Relaxed point defects in Sc2TiO5 (Cmc21)

Each is one defect in a periodic cell, named by the atoms that it adds and removes. Nearby atoms may have rearranged, and its site needn't be the most stable one. Unless it was free, the lattice is the bulk crystal's, which may come from another functional.

One O vacancy (O49Sc20Ti10, charge +1, atomic moments summing to 0.6 μB), loosely relaxed in r2SCAN:
79
Lattice="0 -10.1398 0 0 0 10.2431 -9.6104 -5.0699 0" pbc="T T T"
Ti -0.008 -1.584 1.239
Ti -7.685 -11.509 1.255
Ti -3.862 -11.502 1.262
Ti -5.76 -6.435 1.261
Ti -1.93 -6.446 1.257
O -9.605 -12.128 1.366
O -5.774 -12.018 1.36
O -7.679 -6.972 1.366
O -3.832 -6.951 1.361
O -1.923 -1.893 1.37
O -7.715 -9.775 1.864
O -3.839 -9.77 1.873
O -5.782 -4.701 1.87
O -1.897 -4.705 1.86
O -7.679 -12.443 3.133
O -9.609 -7.371 3.12
O -5.763 -7.396 3.122
O -1.928 -7.371 3.131
O -3.847 -2.328 3.119
Sc -7.667 -8.187 3.214
Sc -3.849 -8.177 3.208
Sc -5.762 -3.111 3.207
Sc -1.944 -3.12 3.212
Sc -9.609 -13.119 3.277
O 0.001 -9.577 4.576
O -7.69 -9.583 4.671
O -3.851 -9.59 4.659
O -5.758 -4.52 4.66
O -1.92 -4.514 4.67
O -5.755 -12.16 5.086
O -9.608 -12.126 5.074
Sc -7.655 -11.51 5.138
Sc -3.837 -11.523 5.122
O -7.694 -7.083 5.077
O -3.853 -7.089 5.087
Sc -5.771 -6.454 5.123
Sc -9.609 -6.442 5.111
Sc -1.951 -6.441 5.139
O -1.915 -2.014 5.076
Ti 0.001 -8.767 6.344
Ti -7.698 -8.76 6.391
Ti -3.859 -8.781 6.379
Ti -5.753 -3.713 6.38
Ti -1.915 -3.689 6.389
O -7.695 -13.322 6.468
O -5.772 -8.259 6.49
O -1.912 -8.251 6.468
O -9.609 -8.225 6.497
O -3.837 -3.191 6.488
O -7.687 -10.498 7
O -3.843 -10.512 6.993
O -5.767 -5.443 6.994
O -1.922 -5.428 7
O 0 -0.348 6.977
O -9.609 -12.885 8.217
O -5.762 -12.892 8.236
O -3.842 -7.824 8.236
O -1.911 -2.724 8.248
Sc -7.666 -12.1 8.305
Sc -3.844 -12.098 8.321
O -7.697 -7.793 8.252
Sc -5.762 -7.031 8.322
Sc -1.939 -7.029 8.307
Sc 0.001 -1.909 8.333
O -7.7 -10.705 9.777
O -3.856 -10.696 9.786
O -5.748 -5.629 9.786
O -1.913 -5.635 9.776
O -9.605 -5.585 9.888
Sc -9.606 -13.779 10.117
O -7.682 -13.201 10.191
Sc -7.661 -8.775 10.22
Sc -3.844 -8.761 10.237
O -5.762 -8.132 10.201
O -1.922 -8.132 10.199
Sc -5.763 -3.694 10.235
Sc -1.949 -3.708 10.218
O -3.846 -3.058 10.203
O -0.002 -3.062 10.179

One Sc vacancy (O50Sc19Ti10, charge -3), loosely relaxed in r2SCAN:
79
Lattice="0 -10.1398 0 0 0 10.2431 -9.6104 -5.0699 0" pbc="T T T"
O -7.681 -13.2 0.016
Sc -3.849 -8.738 0.003
O -1.928 -8.128 0.02
Sc -5.761 -3.669 0.002
Sc 0.001 -8.756 0.143
O -9.609 -11.856 1.221
Ti -3.839 -11.507 1.235
Ti -5.764 -6.437 1.235
O -5.701 -12.04 1.323
Ti -7.747 -11.52 1.338
O -3.909 -6.971 1.322
Ti -1.851 -6.45 1.338
Ti -9.608 -6.401 1.273
O -7.675 -6.967 1.355
O -1.933 -1.895 1.356
O -9.608 -14.915 1.876
O -3.865 -9.767 1.862
O -7.706 -9.733 1.857
O -5.745 -4.696 1.861
O -1.901 -4.661 1.857
O -7.577 -12.281 3.087
O -5.766 -7.387 3.134
O -2.035 -7.211 3.087
O 0 -2.356 3.129
O -3.846 -2.318 3.133
Sc -7.697 -8.173 3.195
Sc -3.832 -8.148 3.183
Sc -5.78 -3.079 3.184
Sc -1.914 -3.102 3.194
O -7.7 -9.605 4.647
O -3.849 -9.599 4.641
O -5.764 -4.529 4.641
O -1.913 -4.534 4.648
O -0.002 -9.548 4.697
O -5.764 -12.175 5.104
Sc -7.742 -11.577 5.052
Sc -3.843 -11.538 5.12
O -7.692 -7.083 5.078
O -3.845 -7.105 5.104
Sc -5.766 -6.468 5.119
Sc -1.869 -6.506 5.053
O -1.919 -2.012 5.077
Sc 0 -1.329 5.117
O -0.001 -6.967 5.436
Ti -0.003 -8.771 6.285
Ti -7.694 -8.816 6.374
Ti -3.829 -8.774 6.362
Ti -5.787 -3.702 6.362
Ti -1.922 -3.744 6.375
O -7.657 -13.369 6.495
O -5.769 -8.267 6.477
O -1.955 -8.299 6.494
O -3.842 -3.197 6.477
O -0.001 -3.237 6.48
O -7.627 -10.523 6.99
O -3.856 -10.526 6.978
O -5.755 -5.455 6.978
O -1.984 -5.451 6.991
O -0.001 -0.411 6.997
O -5.764 -12.906 8.248
O -7.682 -7.815 8.217
O -3.843 -7.837 8.249
O -1.926 -2.745 8.217
Sc -3.841 -12.115 8.311
O 0 -7.81 8.335
Sc -9.609 -7.022 8.313
Sc -5.766 -7.045 8.31
Sc -1.897 -7.041 8.35
Sc -7.711 -12.113 8.351
O -7.57 -10.697 9.77
O -3.802 -10.682 9.76
O -9.608 -5.614 9.764
O -5.8 -5.612 9.76
O -2.034 -5.627 9.77
O 0.001 -3.101 10.145
Sc -7.695 -8.784 10.226
O -5.779 -8.131 10.166
Sc -1.914 -3.715 10.227
O -3.831 -3.061 10.167

One Sc vacancy (O50Sc19Ti10, charge -2, atomic moments summing to 0.9 μB), loosely relaxed in r2SCAN:
79
Lattice="0 -10.1398 0 0 0 10.2431 -9.6104 -5.0699 0" pbc="T T T"
O -7.686 -13.195 0.012
Sc -3.851 -8.74 0.007
O -1.923 -8.124 0.013
Sc -5.759 -3.67 0.007
Sc 0 -8.758 0.177
O -9.609 -11.862 1.22
Ti -3.842 -11.504 1.232
Ti -9.608 -6.417 1.248
Ti -5.761 -6.434 1.232
O -5.7 -12.041 1.321
Ti -7.747 -11.523 1.341
O -3.908 -6.971 1.32
Ti -1.856 -6.453 1.34
O -7.683 -6.972 1.351
O -1.924 -1.901 1.351
O -9.608 -14.932 1.89
O -3.87 -9.768 1.863
O -7.713 -9.735 1.85
O -5.739 -4.697 1.863
O -1.895 -4.665 1.85
O -7.576 -12.288 3.087
O -5.764 -7.386 3.128
O -2.035 -7.218 3.087
O 0 -2.371 3.126
O -3.847 -2.318 3.128
Sc -7.677 -8.188 3.178
Sc -3.836 -8.153 3.178
Sc -5.775 -3.084 3.179
Sc -1.934 -3.118 3.178
O -7.692 -9.614 4.644
O -3.832 -9.59 4.648
O -5.782 -4.52 4.649
O -1.92 -4.544 4.645
O -0.004 -9.628 4.846
Sc -7.716 -11.574 5.046
Sc -1.895 -6.505 5.047
O -5.761 -12.169 5.105
Sc -3.844 -11.529 5.112
O -7.675 -7.11 5.068
O -3.85 -7.1 5.106
Sc -5.766 -6.459 5.113
O -1.934 -2.039 5.068
Sc 0.001 -1.494 5.081
O -0.001 -7.051 5.36
Ti -7.673 -8.816 6.372
Ti -3.835 -8.774 6.37
Ti -0.005 -8.616 6.448
Ti -5.783 -3.702 6.37
Ti -1.943 -3.744 6.372
O -7.657 -13.329 6.522
O -5.764 -8.275 6.48
O -1.956 -8.259 6.523
O -3.847 -3.206 6.48
O 0.001 -3.21 6.457
O 0 -0.356 6.911
O -7.656 -10.525 6.988
O -3.848 -10.522 6.979
O -5.764 -5.45 6.979
O -1.956 -5.454 6.987
O -7.69 -7.812 8.205
O -1.917 -2.741 8.204
O -5.754 -12.894 8.255
Sc -3.833 -12.108 8.315
O -3.854 -7.825 8.255
O 0.001 -7.805 8.298
Sc -9.609 -7.017 8.305
Sc -5.775 -7.037 8.314
Sc -7.67 -12.094 8.373
Sc -1.939 -7.023 8.372
O -9.608 -5.594 9.734
O -7.557 -10.688 9.774
O -3.797 -10.68 9.761
O -5.806 -5.61 9.76
O -2.047 -5.618 9.774
O -9.609 -8.148 10.116
Sc -7.693 -8.778 10.222
O -5.78 -8.128 10.165
Sc -1.916 -3.708 10.222
O -3.829 -3.059 10.166

One Ti vacancy (O50Sc20Ti9, charge -4), loosely relaxed in r2SCAN:
79
Lattice="0 -10.1398 0 0 0 10.2431 -9.6104 -5.0699 0" pbc="T T T"
O -7.662 -13.226 0.004
Sc -7.698 -8.78 0.013
Sc -3.865 -8.744 0.001
O -1.949 -8.156 0.005
Sc -5.746 -3.675 0
Sc -1.913 -3.711 0.013
O 0 -3.126 0.033
Ti -7.688 -11.525 1.263
Ti -3.823 -11.506 1.264
O 0.001 -6.903 1.321
Ti -1.914 -6.457 1.263
Ti -9.608 -6.412 1.271
Ti -5.781 -6.435 1.264
O -5.729 -12.019 1.355
O -7.686 -6.939 1.365
O -3.88 -6.949 1.356
O -1.924 -1.869 1.365
O -0.005 -9.755 1.794
O -7.691 -9.784 1.887
O -3.884 -9.77 1.875
O -5.728 -4.699 1.874
O -1.92 -4.716 1.887
O -7.634 -12.488 3.067
O -5.802 -7.382 3.107
O -1.976 -7.421 3.066
O 0 -2.381 3.071
O -3.811 -2.313 3.107
Sc -9.608 -13.244 3.246
Sc -7.721 -8.177 3.23
Sc -3.878 -8.166 3.204
Sc -5.736 -3.098 3.205
Sc -1.89 -3.107 3.229
O -9.587 -14.69 4.411
O -3.859 -9.59 4.644
O -5.748 -4.521 4.645
O -7.56 -9.61 4.659
O -2.051 -4.539 4.659
O -0.002 -6.769 4.774
O -5.71 -12.134 5.01
O -3.901 -7.063 5.01
Sc -7.712 -11.583 5.146
Sc -3.802 -11.516 5.143
O -7.721 -7.104 5.077
Sc -1.901 -6.513 5.145
Sc -5.81 -6.446 5.144
O -1.889 -2.031 5.075
Sc -9.608 -6.234 5.233
Ti -7.7 -8.797 6.361
Ti -3.821 -8.738 6.373
Ti -5.79 -3.668 6.373
Ti -1.913 -3.726 6.361
O -7.507 -13.216 6.493
O -5.781 -8.22 6.489
O -2.103 -8.145 6.494
O -0.001 -3.36 6.489
O -3.829 -3.148 6.489
O -7.674 -10.52 6.997
O -3.838 -10.517 6.995
O -5.774 -5.447 6.995
O -1.937 -5.45 6.997
O -0.005 -0.595 7.065
O -5.708 -12.906 8.308
Sc -7.718 -12.145 8.293
Sc -3.815 -12.107 8.316
O -7.674 -7.884 8.269
O -3.898 -7.836 8.308
Sc -1.888 -7.074 8.294
Sc -5.794 -7.036 8.315
O -1.934 -2.814 8.27
Sc 0 -1.998 8.293
O -9.609 -12.667 8.491
O -7.575 -10.708 9.786
O -3.814 -10.684 9.78
O -9.605 -5.661 9.786
O -5.79 -5.615 9.779
O -2.03 -5.638 9.786
Sc -0.001 -8.757 10.186
O -5.788 -8.118 10.238
O -3.822 -3.049 10.239

One Ti vacancy (O50Sc20Ti9, charge -3, atomic moments summing to 0.8 μB), loosely relaxed in r2SCAN:
79
Lattice="0 -10.1398 0 0 0 10.2431 -9.6104 -5.0699 0" pbc="T T T"
O -7.657 -13.215 0.021
O -1.951 -8.146 0.021
O 0 -3.079 0.007
Ti -7.654 -11.51 1.241
Ti -1.948 -6.442 1.242
Ti -3.818 -11.502 1.264
O 0.001 -6.899 1.321
Ti -9.608 -6.431 1.286
Ti -5.786 -6.431 1.264
O -5.726 -12.009 1.354
O -7.695 -6.942 1.374
O -3.883 -6.939 1.354
O -1.915 -1.873 1.374
O -7.692 -9.772 1.868
O -3.875 -9.767 1.875
O 0.001 -9.767 1.913
O -5.736 -4.696 1.875
O -1.919 -4.703 1.868
O -7.635 -12.46 3.065
O -5.799 -7.389 3.106
O -1.976 -7.393 3.066
O 0 -2.375 3.096
O -3.812 -2.32 3.106
Sc -7.706 -8.196 3.223
Sc -3.878 -8.165 3.206
Sc 0.001 -8.04 3.164
Sc -5.734 -3.097 3.206
Sc -1.905 -3.126 3.223
O -9.601 -14.74 4.336
O -3.85 -9.589 4.644
O -5.761 -4.52 4.644
O -7.597 -9.623 4.662
O -2.013 -4.554 4.663
O -0.001 -6.899 4.821
O -5.716 -12.136 5.017
O -3.894 -7.064 5.016
Sc -3.812 -11.515 5.142
O -7.706 -7.114 5.067
Sc -5.799 -6.445 5.142
O -1.903 -2.043 5.067
Sc -7.702 -11.591 5.163
Sc -1.909 -6.522 5.164
Sc 0.001 -1.322 5.256
Ti -7.693 -8.806 6.368
Ti -3.822 -8.749 6.38
Ti -5.791 -3.678 6.378
Ti -1.919 -3.735 6.368
O -7.513 -13.229 6.496
O -5.787 -8.231 6.49
O -2.099 -8.16 6.496
O 0 -3.322 6.481
O -3.824 -3.161 6.491
O -7.696 -10.524 7.006
O -3.845 -10.523 6.995
O -5.767 -5.452 6.995
O -1.915 -5.454 7.006
O -0.001 -0.552 6.982
O -5.709 -12.908 8.306
Sc -7.718 -12.158 8.295
Sc -3.816 -12.104 8.316
O -7.69 -7.856 8.261
O -3.899 -7.837 8.307
Sc -1.89 -7.09 8.295
Sc -9.609 -7.009 8.29
Sc -5.793 -7.034 8.316
O -1.918 -2.785 8.262
O -9.609 -12.696 8.514
O -7.577 -10.699 9.771
O -3.805 -10.684 9.783
O -9.608 -5.626 9.819
O -5.798 -5.615 9.783
O -2.026 -5.63 9.771
Sc -9.609 -13.8 10.224
Sc -7.7 -8.768 10.238
Sc -3.869 -8.744 10.239
O -5.794 -8.117 10.236
Sc -5.741 -3.675 10.238
Sc -1.911 -3.698 10.238
O -3.817 -3.048 10.236

One interstitial Sc atom (O50Sc21Ti10, charge +3), relaxed in r2SCAN:
81
Lattice="0 -10.1398 0 0 0 10.2431 -9.6104 -5.0699 0" pbc="T T T"
Sc -9.609 -13.825 0.016
O -9.586 -8.092 0.005
O -5.785 -8.093 0.004
Sc -5.763 -3.686 0.018
Ti -7.684 -11.543 1.233
Ti -3.846 -11.481 1.236
Ti -5.695 -6.508 1.207
Ti -1.913 -6.411 1.237
Ti -0.064 -1.437 1.21
O -3.832 -6.929 1.343
O -1.928 -1.858 1.344
O -9.608 -12.033 1.368
O -5.763 -12.032 1.366
O -7.685 -6.851 1.515
O -3.831 -9.755 1.846
O -1.931 -4.683 1.846
O -9.339 -14.847 1.926
O -7.684 -9.81 1.854
O -6.036 -4.708 1.926
O -7.686 -12.562 3.122
O -5.745 -7.387 3.095
O -1.954 -7.354 3.116
O -3.809 -2.286 3.116
O -0.018 -2.322 3.096
Sc -7.687 -8.288 3.189
Sc -3.845 -8.188 3.201
Sc -0.077 -8.091 3.2
Sc -7.69 -5.227 3.219
Sc -1.919 -3.117 3.202
Sc -5.683 -3.019 3.201
O -6.099 -4.562 4.544
O -9.277 -14.699 4.55
O -7.685 -9.553 4.743
O -3.858 -9.592 4.663
O -7.684 -6.78 4.692
O -1.906 -4.521 4.664
O -5.758 -12.197 5.082
Sc -7.686 -11.547 5.105
Sc -3.833 -11.522 5.131
O -3.828 -7.1 5.092
O -0.005 -7.126 5.079
Sc -1.929 -6.45 5.13
O -1.933 -2.028 5.093
Sc -5.716 -6.49 5.168
Sc -0.043 -1.422 5.166
Ti -9.589 -13.825 6.405
Ti -3.835 -8.795 6.381
Ti -5.787 -3.685 6.408
Ti -1.932 -3.725 6.382
O -7.685 -13.297 6.493
Ti -7.687 -8.875 6.505
O -1.908 -8.297 6.458
O -9.545 -8.22 6.466
O -5.826 -8.221 6.468
O -3.853 -3.227 6.459
O -7.687 -10.568 7.034
O -3.865 -10.521 6.994
O -1.898 -5.451 6.995
O -5.727 -5.43 6.957
O -0.038 -0.361 6.957
O -9.605 -12.95 8.217
O -5.765 -12.95 8.215
O -3.857 -7.828 8.229
O -1.901 -2.758 8.229
Sc -7.686 -12.156 8.343
Sc -3.834 -12.122 8.317
O -7.684 -7.823 8.281
Sc -1.924 -7.051 8.316
Sc -5.754 -7.007 8.318
Sc -0.004 -1.938 8.319
O -7.684 -10.708 9.772
O -3.877 -10.696 9.762
O -5.651 -5.611 9.797
O -1.877 -5.625 9.762
O -0.102 -0.542 9.798
O -7.685 -13.198 10.191
Sc -7.686 -8.795 10.236
Sc -3.829 -8.764 10.217
O -1.915 -8.128 10.205
Sc -1.931 -3.694 10.217
O -3.845 -3.059 10.205

One interstitial Ti atom (O50Sc20Ti11, charge +3, atomic moments summing to 0.9 μB), loosely relaxed in r2SCAN:
81
Lattice="0 -10.1398 0 0 0 10.2431 -9.6104 -5.0699 0" pbc="T T T"
Sc -0.002 -8.762 0.021
O -9.57 -8.089 0.017
O -5.801 -8.088 0.016
Sc -5.76 -3.692 0.02
Ti -7.684 -11.549 1.227
Ti -3.829 -11.49 1.234
Ti -1.929 -6.417 1.234
O -3.83 -6.93 1.348
Ti -5.721 -6.511 1.256
Ti -0.037 -1.444 1.258
O -9.607 -12.039 1.362
O -5.766 -12.038 1.361
O -1.929 -1.858 1.351
O -7.685 -6.8 1.588
O -7.683 -9.81 1.836
O -3.804 -9.764 1.841
O -1.959 -4.691 1.841
O -9.288 -14.84 1.954
O -6.083 -4.701 1.952
O -7.688 -12.524 3.127
O -5.711 -7.487 3.082
O -1.939 -7.347 3.123
O -0.048 -2.423 3.082
O -3.825 -2.283 3.122
Sc -5.705 -13.145 3.2
Sc -7.685 -8.298 3.181
Sc -3.818 -8.212 3.198
Sc -0.06 -8.073 3.201
Ti -7.688 -5.157 3.212
Sc -1.944 -3.142 3.2
O -9.218 -14.693 4.525
O -7.685 -6.69 4.543
O -6.15 -4.552 4.528
O -3.828 -9.597 4.673
O -1.933 -4.527 4.674
O -7.683 -9.536 4.761
O -5.759 -12.199 5.093
Sc -7.686 -11.538 5.116
Sc -3.829 -11.525 5.137
O -3.835 -7.093 5.089
O -0.003 -7.13 5.094
Sc -5.728 -6.483 5.116
Sc -1.933 -6.455 5.138
O -1.926 -2.021 5.088
Sc -0.032 -1.416 5.116
Ti -9.587 -13.821 6.415
Ti -3.845 -8.789 6.38
O -9.524 -8.2 6.446
O -5.846 -8.2 6.447
Ti -5.791 -3.682 6.413
Ti -1.923 -3.718 6.382
O -7.686 -13.298 6.501
Ti -7.686 -8.887 6.53
O -1.915 -8.296 6.464
O -3.848 -3.226 6.462
O -5.735 -5.433 6.931
O -0.03 -0.363 6.93
O -7.69 -10.583 7.044
O -3.889 -10.514 7.001
O -1.878 -5.443 7.002
O -9.609 -12.968 8.218
O -5.761 -12.968 8.219
O -3.87 -7.817 8.23
O -1.89 -2.746 8.23
Sc -7.685 -12.176 8.348
Sc -3.83 -12.121 8.32
O -7.685 -7.826 8.282
Sc -1.931 -7.05 8.32
Sc -9.609 -6.987 8.322
Sc -5.76 -6.988 8.321
O -7.685 -10.723 9.759
O -3.892 -10.696 9.761
O -5.679 -5.616 9.819
O -1.862 -5.626 9.76
O -0.075 -0.547 9.821
O -7.686 -13.207 10.191
Sc -7.685 -8.822 10.214
Sc -3.844 -8.762 10.222
O -1.923 -8.134 10.201
Sc -1.916 -3.693 10.221
O -3.838 -3.065 10.201

O in place of one Sc atom (O51Sc19Ti10, charge +1, atomic moments summing to 1.7 μB), loosely relaxed in r2SCAN:
80
Lattice="0 -10.1398 0 0 0 10.2431 -9.6104 -5.0699 0" pbc="T T T"
Sc -0.004 -8.644 0.068
Ti -3.864 -11.503 1.24
O -0.03 -6.827 1.239
Ti -9.599 -6.683 1.2
Ti -1.873 -6.379 1.216
O -5.728 -12.012 1.319
Ti -5.746 -6.415 1.261
Ti -7.702 -11.506 1.361
O -7.685 -6.955 1.368
O -3.842 -6.937 1.383
O -1.912 -1.891 1.353
O -1.93 -4.646 1.826
O -3.852 -9.764 1.861
O -7.666 -9.731 1.859
O -5.759 -4.689 1.872
O -0.026 -9.712 2.05
O -7.565 -12.294 3.088
O -5.759 -7.399 3.123
O -2.016 -7.185 3.065
O -3.847 -2.293 3.122
O -0.003 -2.347 3.098
O -0.035 -8.975 3.192
Sc -7.656 -8.198 3.204
Sc -3.898 -8.222 3.202
Sc -5.765 -3.079 3.199
Sc -1.964 -3.118 3.195
O -9.586 -14.742 4.318
O -7.741 -9.604 4.666
O -3.835 -9.601 4.663
O -5.774 -4.512 4.66
O -1.879 -4.525 4.664
O -5.772 -12.169 5.118
Sc -7.727 -11.573 5.05
Sc -3.854 -11.537 5.125
O -7.672 -7.096 5.062
O -3.825 -7.098 5.06
Sc -9.603 -6.593 5.122
Sc -1.89 -6.468 5.129
Sc -5.753 -6.448 5.12
O -1.927 -2.027 5.064
O -0.016 -7.154 5.307
Ti -7.675 -8.808 6.381
Ti -3.859 -8.787 6.387
Ti -5.765 -3.705 6.38
Ti -1.932 -3.715 6.381
Ti -9.608 -13.681 6.543
O -7.68 -13.359 6.518
O -5.77 -8.266 6.484
O -1.944 -8.286 6.525
O -9.605 -8.229 6.491
O -3.825 -3.195 6.495
O -9.609 -5.399 6.83
O -7.676 -10.515 6.991
O -3.865 -10.513 6.992
O -5.744 -5.445 6.988
O -1.939 -5.436 6.994
O -5.748 -12.884 8.249
O -7.711 -7.77 8.25
O -3.869 -7.819 8.243
O -1.88 -2.687 8.244
Sc -7.618 -12.057 8.35
Sc -3.837 -12.089 8.318
O -0.001 -7.801 8.269
Sc -5.773 -7.014 8.319
Sc -1.999 -7.008 8.325
Sc -9.595 -6.923 8.293
O -2.018 -5.579 9.727
O -7.626 -10.682 9.781
O -3.8 -10.679 9.771
O -5.767 -5.613 9.786
O -9.604 -5.563 9.93
O -7.693 -13.184 10.231
Sc -7.632 -8.784 10.214
Sc -3.843 -8.756 10.238
O -9.599 -8.118 10.217
O -5.748 -8.112 10.204
O -1.931 -8.095 10.191
Sc -5.767 -3.672 10.24
Sc -1.964 -3.67 10.196
O -3.846 -3.041 10.184

O in place of one Sc atom (O51Sc19Ti10, charge +3, atomic moments summing to 1.7 μB), loosely relaxed in r2SCAN:
80
Lattice="0 -10.1398 0 0 0 10.2431 -9.6104 -5.0699 0" pbc="T T T"
O -7.668 -13.015 0
O -1.719 -8.132 0.106
O -0.392 -8.061 0.293
O -0.142 -6.987 1.158
Ti -3.756 -11.456 1.294
O -3.893 -6.931 1.297
Ti -5.864 -6.4 1.279
O -5.71 -11.942 1.408
Ti -7.502 -11.492 1.36
O -7.695 -7.003 1.411
Ti -2.168 -6.259 1.362
O -1.897 -1.861 1.427
Ti -9.582 -6.376 1.609
O -7.813 -9.756 1.829
O -5.817 -4.671 1.844
O -3.748 -9.719 1.85
O -2.01 -4.576 1.875
O -9.511 -14.845 1.951
O -7.749 -12.448 3.039
O -1.913 -7.307 3.049
O -5.749 -7.392 3.103
O -3.86 -2.29 3.131
Sc -7.64 -8.208 3.232
Sc -3.849 -8.174 3.215
O -9.599 -7.432 3.21
Sc -5.755 -3.118 3.222
Sc -0.037 -8.217 3.256
Sc -1.968 -3.052 3.267
O -7.56 -9.625 4.632
O -3.852 -9.587 4.648
O -5.751 -4.533 4.642
O -1.996 -4.513 4.633
O -0.086 -9.591 4.661
O -3.834 -7.094 5.049
O -5.79 -12.181 5.051
Sc -7.695 -11.538 5.114
Sc -3.878 -11.514 5.133
O -7.672 -7.109 5.083
O -0.014 -7.093 5.051
Sc -5.749 -6.456 5.123
Sc -9.597 -6.437 5.114
Sc -1.934 -6.435 5.114
O -1.932 -1.997 5.11
Ti -7.629 -8.802 6.343
Ti -1.985 -3.687 6.334
O -7.688 -13.354 6.441
Ti -3.826 -8.783 6.357
Ti -0.029 -8.734 6.405
O -9.603 -8.313 6.385
Ti -5.786 -3.733 6.37
O -5.73 -8.252 6.495
O -1.955 -8.239 6.462
O -3.867 -3.172 6.469
O -7.679 -10.533 6.963
O -3.856 -10.506 6.992
O -5.756 -5.46 6.991
O -9.597 -5.428 7.01
O -1.969 -5.423 6.962
O -0.026 -7.654 8.028
Sc -9.598 -7.11 8.039
O -5.776 -12.927 8.24
Sc -7.727 -12.123 8.23
O -7.682 -7.89 8.212
Sc -1.896 -6.943 8.238
O -1.926 -2.776 8.212
Sc -3.866 -12.088 8.296
O -3.789 -7.812 8.333
Sc -5.755 -7.039 8.307
O -7.58 -10.799 9.794
O -3.815 -10.693 9.789
O -5.864 -5.638 9.785
O -1.925 -5.621 9.827
O -9.59 -6.43 9.937
O -9.603 -7.917 10.129
Sc -7.645 -8.793 10.2
Sc -3.905 -8.782 10.205
O -5.784 -8.179 10.208
Sc -5.743 -3.7 10.194
Sc -1.975 -3.631 10.195
O -3.847 -3.044 10.214

O in place of one Sc atom (O51Sc19Ti10, charge -1), loosely relaxed in r2SCAN:
80
Lattice="0 -10.1398 0 0 0 10.2431 -9.6104 -5.0699 0" pbc="T T T"
Sc -7.7 -8.705 0.022
Sc -5.788 -3.661 0.015
Sc -1.899 -3.688 0.009
Ti -7.737 -11.548 1.185
Ti -5.726 -6.437 1.242
Ti -3.844 -11.533 1.28
O -3.777 -7.026 1.296
Ti -1.83 -6.396 1.342
O -5.715 -12.026 1.39
O -7.671 -6.909 1.357
O -1.949 -1.953 1.431
Ti -0.01 -1.327 1.404
O -9.609 -11.84 1.498
O -7.613 -9.728 1.841
O -3.799 -9.787 1.862
O -5.69 -4.717 1.874
O -1.922 -4.683 1.902
O -9.517 -14.953 2.062
O -7.659 -12.463 3.124
O -9.598 -7.423 3.142
O -5.732 -7.395 3.097
O -1.918 -7.416 3.128
Sc -9.571 -13.255 3.154
Sc -7.652 -8.203 3.182
Sc -3.826 -8.202 3.183
Sc -5.761 -3.107 3.204
Sc -1.927 -3.097 3.242
O -3.842 -2.328 3.171
O -7.712 -9.579 4.67
O -3.871 -9.602 4.66
O -0.002 -9.569 4.677
O -5.734 -4.528 4.656
O -1.895 -4.533 4.672
O -9.593 -12.144 5.043
O -5.752 -12.159 5.088
Sc -7.674 -11.521 5.119
Sc -3.834 -11.535 5.136
O -7.669 -7.077 5.079
O -3.833 -7.099 5.064
Sc -5.748 -6.459 5.113
Sc -1.907 -6.477 5.121
Sc -9.579 -6.424 5.135
O -1.895 -2.009 5.098
Ti -9.577 -13.787 6.387
Ti -7.667 -8.776 6.403
Ti -3.826 -8.786 6.381
Ti -5.764 -3.71 6.385
Ti -1.918 -3.715 6.388
O -7.637 -13.353 6.459
O -5.751 -8.253 6.492
O -1.942 -8.279 6.46
O -9.603 -8.233 6.521
O -3.818 -3.187 6.475
O -7.589 -10.494 6.997
O -3.817 -10.519 7.005
O -5.734 -5.453 6.985
O -9.567 -5.401 7.033
O -1.971 -5.446 6.997
O -9.584 -12.567 7.894
O -5.744 -12.912 8.235
O -7.691 -7.751 8.238
O -1.914 -2.78 8.245
Sc -3.84 -12.13 8.326
O -3.816 -7.828 8.263
Sc -5.742 -7.032 8.322
Sc -1.858 -7.04 8.302
Sc -0.028 -1.913 8.302
Sc -7.708 -12.103 8.382
O -3.911 -10.727 9.786
O -7.814 -10.617 9.755
O -0.491 -9.168 9.802
O -1.889 -5.694 9.833
O -5.776 -5.616 9.777
O -0.63 -0.456 9.885
O -1.76 -8.411 10.09
O -7.639 -13.064 10.239
Sc -3.837 -8.806 10.216
O -5.749 -8.141 10.184
O -3.82 -3.089 10.195
O -0.005 -2.899 10.173
